Relaxed surfaces of Zn3As2O6 (Pbam)

Miller indices refer to the conventional cell with roughly a = 6.1 Å, b = 14.4 Å, c = 7.8 Å. A slab's termination, or an adsorbate's site, needn't be the most stable one. Unless it was free, the lattice is the bulk crystal's, which may come from another functional.

A (110) slab (16 As, 48 O and 24 Zn atoms), relaxed in r2SCAN:
88
Lattice="7.818 0 0 0 15.6307 0 0 0 25.8502" pbc="T T F"
O 1.372 0.296 7.09
O 6.446 0.296 7.09
As 0 1.367 7.125
O 3.909 7.657 7.699
As 3.909 9.361 8.111
As 0 12.514 8.687
Zn 1.755 15.154 8.702
Zn 6.063 15.154 8.702
O 0 1.506 9.001
As 3.909 3.958 9.063
Zn 2.525 7.092 9.174
Zn 5.293 7.092 9.174
O 2.531 9.058 9.233
O 5.287 9.058 9.233
O 1.36 13.426 9.411
O 6.458 13.426 9.411
O 3.909 5.692 9.452
O 0 11.242 9.893
O 2.54 0.515 10.171
O 5.278 0.515 10.171
Zn 1.418 2.104 10.214
Zn 6.4 2.104 10.214
O 2.559 3.634 10.169
O 5.259 3.634 10.169
Zn 1.464 10.043 10.46
Zn 6.354 10.043 10.46
O 1.36 6.51 10.601
O 6.458 6.51 10.601
O 3.909 14.013 10.802
O 0 8.829 10.996
Zn 2.211 13.08 11.14
Zn 5.607 13.08 11.14
As 3.909 0.101 11.224
O 0 2.638 11.491
Zn 2.249 4.994 11.522
Zn 5.569 4.994 11.522
As 0 7.168 11.564
O 2.54 11.198 11.571
O 5.278 11.198 11.571
O 3.909 5.63 12.399
As 3.909 10.834 12.649
As 0 14.927 12.661
O 1.368 13.793 12.753
O 6.45 13.793 12.753
O 1.368 4.249 13.097
O 6.45 4.249 13.097
As 0 3.115 13.189
As 3.909 7.208 13.202
O 3.909 12.412 13.452
O 2.54 6.844 14.279
O 5.278 6.844 14.279
As 0 10.873 14.286
Zn 2.249 13.047 14.328
Zn 5.569 13.047 14.328
O 0 15.403 14.359
As 3.909 2.31 14.626
Zn 2.211 4.962 14.71
Zn 5.607 4.962 14.71
O 0 9.213 14.854
O 3.909 4.029 15.048
O 1.36 11.532 15.25
O 6.458 11.532 15.25
Zn 1.464 7.999 15.391
Zn 6.354 7.999 15.391
Zn 1.418 0.307 15.636
Zn 6.4 0.307 15.636
O 2.54 1.896 15.679
O 5.278 1.896 15.679
O 2.559 14.408 15.681
O 5.259 14.408 15.681
O 0 6.8 15.957
O 1.36 4.616 16.439
O 6.458 4.616 16.439
O 3.909 12.35 16.398
O 2.531 8.984 16.617
O 5.287 8.984 16.617
Zn 2.525 10.95 16.676
Zn 5.293 10.95 16.676
O 0 0.905 16.849
As 3.909 14.084 16.787
Zn 1.755 2.888 17.148
Zn 6.063 2.888 17.148
As 0 5.527 17.163
As 3.909 8.681 17.74
O 3.909 10.385 18.152
As 0 1.044 18.725
O 1.372 2.115 18.76
O 6.446 2.115 18.76

A (121) slab (24 As, 72 O and 36 Zn atoms), relaxed in r2SCAN:
132
Lattice="9.9403 0 0 -2.3573 17.3171 0 0 0 25.3383" pbc="T T F"
O 1.216 12.894 7.031
O -2.103 16.283 7.027
O 5.454 0.408 7.538
O 0.298 6.851 7.595
Zn 1.542 14.642 7.647
Zn 4.801 2.103 7.784
O 3.536 6.951 7.813
O 3.288 3.154 7.856
Zn 1.961 5.977 7.902
As 7.257 12.581 7.946
Zn 6.358 15.605 7.887
As -0.873 16.984 8.008
O 5.927 13.764 8.132
O 3.321 15.161 8.076
As 7.912 3.186 8.407
As 1.457 11.846 8.361
O 3.299 11.878 8.439
O 6.153 3.321 8.531
Zn 4.492 10.504 8.535
O 6.348 11.157 8.473
O 0.077 15.52 8.475
O 8.131 8.112 8.558
As 0.007 8.127 8.702
Zn 7.344 6.425 8.758
O 5.159 8.802 8.861
Zn 4.153 13.591 8.92
As 3.439 16.744 8.927
O 1.426 4.534 9.03
O 5.237 16.729 8.951
O 8.253 4.807 9.076
As 2.34 3.029 9.305
Zn 7.008 9.485 9.273
O 5.59 6.242 9.432
As 4.191 7.362 9.354
O 8.088 12.876 9.492
O 1.316 13.13 9.645
O -1.779 17.029 9.57
Zn -0.407 14.148 9.777
O 8.255 2.349 9.939
Zn 5.305 4.37 9.947
Zn 8.774 0.499 10.039
Zn -0.031 5.181 10.113
O 0.114 7.138 10.222
O 3.583 3.65 10.45
O 4.013 13.591 10.87
O 7.443 10.127 11.042
Zn 7.699 12.061 11.225
Zn 2.242 12.934 11.38
Zn -1.209 16.855 11.443
O -0.748 14.969 11.519
Zn 7.963 3.204 11.671
O 6.298 4.26 11.671
O 9.316 0.3 11.932
O -0.465 4.428 11.855
Zn 0.733 7.781 11.93
As 3.417 9.918 11.943
As 5.325 14.224 11.897
O 2.103 11.1 12.06
O -0.552 12.449 12.179
O 6.179 12.704 12.264
As 4.119 0.599 12.372
Zn 3.4 3.733 12.376
O 2.342 0.597 12.532
O 2.504 8.496 12.454
As 7.712 9.089 12.467
O -0.455 9.172 12.552
O 4.247 5.453 12.786
O 1.449 14.028 12.807
As 6.019 5.536 12.871
O 1.287 6.129 12.884
Zn 0.392 10.892 12.963
As -0.327 14.026 12.966
O 7.553 1.921 13.074
O 4.344 2.176 13.16
O 1.689 3.525 13.279
As 8.407 0.4 13.441
As 0.374 4.706 13.396
Zn 3.059 6.844 13.408
O 4.416 14.325 13.407
O 4.256 10.196 13.483
O 7.433 10.365 13.667
Zn 5.769 11.42 13.668
O 2.182 16.973 13.819
Zn 2.643 15.087 13.895
Zn 1.55 1.69 13.959
Zn 6.033 2.563 14.113
O 6.289 4.498 14.296
O 9.718 1.034 14.468
O 0.209 10.975 14.889
O 3.677 7.486 15.116
Zn 3.823 9.443 15.225
Zn 4.958 14.125 15.299
Zn 8.427 10.255 15.391
O 5.477 12.276 15.4
Zn 4.198 0.477 15.561
O 2.475 1.494 15.694
O 5.644 1.749 15.846
O 3.213 14.912 15.768
O 8.141 8.383 15.906
As -0.399 7.262 15.984
As 1.451 11.595 16.033
Zn 6.724 5.14 16.065
O 5.479 9.817 16.262
O 2.365 10.091 16.308
Zn 9.578 1.033 16.418
As -2.005 15.198 16.411
O 6.138 15.213 16.387
O 8.572 5.822 16.478
As 3.784 6.498 16.636
Zn 6.388 8.199 16.58
Zn 9.24 4.121 16.804
O 5.6 6.513 16.78
O 7.579 11.303 16.808
O 0.492 2.746 16.899
O 7.384 3.468 16.866
As 5.82 11.439 16.932
O 1.357 16.422 16.863
As 2.334 2.779 16.978
O 7.805 0.86 17.207
As 2.307 14.957 17.33
O -1.887 16.78 17.262
As 6.475 2.043 17.393
Zn 1.83 8.648 17.437
O 0.255 7.673 17.525
O 0.503 11.47 17.482
Zn 5.016 16.336 17.452
Zn -1.01 12.522 17.555
O 3.493 7.773 17.743
Zn -0.108 17.3 17.691
O -1.662 14.217 17.8
O 2.575 1.731 18.308
O 3.537 15.658 18.311

A (100) slab (16 As, 48 O and 24 Zn atoms), relaxed in r2SCAN:
88
Lattice="7.818 0 0 0 14.3746 0 0 0 28.2016" pbc="T T F"
As 0 12.302 6.974
O 1.369 11.321 7.414
O 6.449 11.321 7.414
As 3.909 1.647 7.762
O 3.909 3.332 8.238
O 0 13.259 8.597
O 2.535 1.361 8.899
O 5.283 1.361 8.899
Zn 1.753 11.29 9.199
Zn 6.065 11.29 9.199
Zn 1.433 14.289 9.429
Zn 6.385 14.289 9.429
Zn 2.519 3.102 9.806
Zn 5.299 3.102 9.806
O 2.532 12.809 10.106
O 5.286 12.809 10.106
As 0 8.883 10.186
O 0 0.904 10.435
O 1.358 9.996 10.551
O 6.46 9.996 10.551
O 3.909 4.211 10.708
As 3.909 5.956 11.005
As 3.909 12.873 11.224
O 1.363 3.054 11.356
O 6.455 3.054 11.356
O 3.909 11.136 11.597
O 0 8.059 11.731
As 0 1.978 11.813
O 2.552 5.837 12.141
O 5.266 5.837 12.141
Zn 2.242 10.344 12.264
Zn 5.576 10.344 12.264
Zn 2.222 4.044 12.843
Zn 5.596 4.044 12.843
Zn 1.441 7.241 12.798
Zn 6.377 7.241 12.798
As 0 12.456 13.04
O 2.554 8.718 13.294
O 5.264 8.718 13.294
O 3.909 3.194 13.429
O 1.366 11.469 13.603
O 6.451 11.469 13.603
As 3.909 1.458 13.765
O 0 6.438 13.844
As 3.909 8.646 14.436
O 0 13.625 14.357
O 1.366 4.281 14.598
O 6.451 4.281 14.598
O 3.909 10.381 14.773
O 2.554 1.531 14.907
O 5.264 1.531 14.907
As 0 5.268 15.161
Zn 1.441 0.054 15.404
Zn 6.377 0.054 15.404
Zn 2.222 11.232 15.359
Zn 5.596 11.232 15.359
Zn 2.242 3.157 15.938
Zn 5.576 3.157 15.938
O 2.552 13.024 16.06
O 5.266 13.024 16.06
As 0 9.166 16.389
O 0 0.872 16.471
O 3.909 3.949 16.605
O 1.363 10.241 16.846
O 6.455 10.241 16.846
As 3.909 5.686 16.977
As 3.909 13.143 17.197
O 3.909 11.398 17.494
O 1.358 2.808 17.651
O 6.46 2.808 17.651
O 0 8.091 17.766
As 0 1.695 18.016
O 2.532 5.621 18.095
O 5.286 5.621 18.095
Zn 2.519 10.289 18.395
Zn 5.299 10.289 18.395
Zn 1.433 7.102 18.773
Zn 6.385 7.102 18.773
Zn 1.753 4.103 19.002
Zn 6.065 4.103 19.002
O 2.535 8.549 19.302
O 5.283 8.549 19.302
O 0 6.072 19.605
O 3.909 10.52 19.963
As 3.909 8.834 20.439
O 1.369 4.133 20.787
O 6.449 4.133 20.787
As 0 5.115 21.227

A (111) slab (24 As, 72 O and 36 Zn atoms), relaxed in r2SCAN:
132
Lattice="9.9403 0 0 3.7915 15.1639 0 0 0 28.1727" pbc="T T F"
O 4.032 7.473 7.048
O 7.377 7.457 7.091
Zn 5.73 6.72 7.45
O 8.945 9.57 7.613
O 11.846 8.895 7.708
As 3.711 8.98 7.807
O 7.012 3.734 8.244
Zn 11.055 7.258 8.202
Zn 10.516 10.197 8.281
As 7.964 8.387 8.433
Zn 8.543 2.75 8.536
O 7.856 14.777 8.484
As 1.698 4.021 8.661
O 9.15 1.035 8.812
O 9.882 4.152 8.824
O 5.219 5.546 8.895
O 2.049 5.757 8.889
O 9.328 7.269 8.959
As 5.34 0.426 9.301
O 3.828 8.352 9.514
O 11.257 11.411 9.533
Zn 6.42 14.255 9.513
As 6.031 4.131 9.612
Zn 8.994 5.583 9.844
Zn 3.723 6.405 9.759
Zn 11.551 13.347 9.793
O 13.334 13.878 9.992
O 9.914 14.182 10.149
O 1.524 0.494 10.203
O 2.108 3.592 10.343
O 6.005 12.584 10.312
As 9.683 0.483 10.363
As 7.289 11.344 10.524
O 7.308 4.967 10.579
O 4.43 0.935 10.772
Zn 2.703 1.867 10.921
Zn 4.534 9.341 10.978
As 11.537 10.793 11.216
Zn 4.299 12.604 11.228
O 3.356 10.88 11.262
O 6.278 10.178 11.368
O 10.028 5.867 11.553
O 3.339 6.061 11.655
Zn 1.783 4.884 11.773
O 11.294 12.418 11.934
Zn 9.476 13.344 11.859
O 8.077 12.017 11.972
As 9.783 7.433 12.342
O 5.035 7.995 12.331
Zn 7.128 5.559 12.406
O 8.009 7.312 12.433
Zn 4.933 1.268 12.641
Zn 6.801 8.792 12.693
O 3.173 2.154 12.831
As 4.083 6.734 13.123
O 4.073 13.22 13.059
As 7.898 2.557 13.262
O 9.184 14.653 13.262
O 6.124 2.566 13.44
O 5.435 5.598 13.378
O 1.383 3.995 13.472
O 8.102 4.288 13.599
Zn 12.251 12.709 13.703
Zn 7.685 11.756 13.874
As 5.369 14.079 13.94
O 10.187 6.837 13.973
As 2.214 2.622 14.233
O 7.336 9.865 14.2
Zn 9.838 4.946 14.298
Zn 5.272 3.992 14.47
O 9.421 12.414 14.574
O 6.2 12.706 14.7
O 11.399 14.135 14.733
O 12.088 11.104 14.794
O 8.339 2.049 14.911
As 9.626 14.144 14.911
O 3.509 3.481 15.114
As 3.5 9.968 15.05
O 4.41 14.548 15.342
Zn 8.799 0.269 15.531
Zn 10.722 7.909 15.479
O 9.514 9.389 15.739
O 2.548 8.706 15.841
As 7.74 9.268 15.831
Zn 10.395 11.143 15.767
O 6.229 4.283 16.239
O 9.446 4.684 16.201
Zn 8.047 3.358 16.314
Zn 5.8 11.817 16.4
O 4.244 10.64 16.518
O 7.495 10.834 16.62
O 11.245 6.524 16.805
Zn 3.284 4.097 16.944
O 4.227 5.822 16.911
As 5.986 5.909 16.957
Zn 3.049 7.361 17.195
Zn 4.88 14.834 17.252
O 9.301 0.602 17.401
As 10.234 5.357 17.649
O 10.215 11.734 17.594
As 4.049 1.054 17.809
O 5.474 13.11 17.829
O 1.578 4.118 17.86
O 2.268 1.043 17.969
O 7.61 2.519 18.024
O 4.189 2.823 18.181
Zn 8.53 11.119 18.329
Zn 5.973 3.354 18.379
Zn 3.86 10.297 18.414
O 6.266 5.29 18.64
As 11.493 12.57 18.561
Zn 1.163 2.446 18.66
O 3.755 8.349 18.659
As 8.392 1.111 18.872
O 8.195 9.433 19.213
O 5.534 10.945 19.284
O 12.305 11.156 19.278
O 7.642 12.549 19.349
O 4.581 0.502 19.361
As 5.885 12.68 19.512
Zn 8.98 13.952 19.637
O 9.667 1.924 19.689
As 9.559 8.315 19.74
Zn 7.008 6.504 19.891
O 10.511 12.967 19.929
Zn 6.468 9.443 19.971
As 3.872 7.722 20.366
O 5.677 7.807 20.464
O 8.578 7.131 20.559
Zn 11.794 9.981 20.722
O 3.551 9.228 21.125
O 10.146 9.244 21.081
